Relaxed surfaces of CuAlS2 (P-4m2)

Miller indices refer to the conventional cell with roughly a = 3.7 Å, c = 5.3 Å. A slab's termination, or an adsorbate's site, needn't be the most stable one. Unless it was free, the lattice is the bulk crystal's, which may come from another functional.

A (001) slab (6 Al, 6 Cu and 12 S atoms), relaxed in r2SCAN+rVV10:
24
Lattice="5.1927 0 0 0 5.1927 0 0 0 30.0699" pbc="T T F"
Cu 0 0 8.04
S 1.471 1.471 8.308
S 3.722 3.722 8.308
Al 2.596 0 9.662
Al 0 2.596 9.662
S 3.911 1.282 11.009
S 1.282 3.911 11.009
Cu 2.596 2.596 12.325
Cu 0 0 12.385
S 1.308 1.308 13.708
S 3.885 3.885 13.708
Al 2.596 0 15.035
Al 0 2.596 15.035
S 3.904 1.289 16.362
S 1.289 3.904 16.362
Cu 0 0 17.745
Cu 2.596 2.596 17.685
S 1.314 1.314 19.061
S 3.878 3.878 19.061
Al 2.596 0 20.408
Al 0 2.596 20.408
S 4.067 1.126 21.762
S 1.126 4.067 21.762
Cu 2.596 2.596 22.03

A (001) slab (8 Al, 8 Cu and 16 S atoms), relaxed in r2SCAN+rVV10 with the first 10 atoms held:
32
Lattice="5.1927 0 0 0 5.1927 0 0 0 35.3798" pbc="T T F"
Al 2.596 0 15.035
Al 0 2.596 15.035
S 3.895 1.298 16.335
S 1.298 3.895 16.335
Cu 0 0 17.69
Cu 2.596 2.596 17.69
S 1.298 1.298 19.044
S 3.895 3.895 19.044
Al 2.596 0 20.345
Al 0 2.596 20.345
Cu 0 0 8.04
S 1.471 1.471 8.308
S 3.722 3.722 8.308
Al 2.596 0 9.662
Al 0 2.596 9.662
S 3.911 1.282 11.009
S 1.282 3.911 11.009
Cu 2.596 2.596 12.325
Cu 0 0 12.385
S 1.308 1.308 13.708
S 3.885 3.885 13.708
S 3.904 1.289 21.672
S 1.289 3.904 21.672
Cu 2.596 2.596 22.995
Cu 0 0 23.055
S 1.314 1.314 24.371
S 3.878 3.878 24.371
Al 2.596 0 25.718
Al 0 2.596 25.718
S 4.067 1.126 27.072
S 1.126 4.067 27.072
Cu 2.596 2.596 27.34
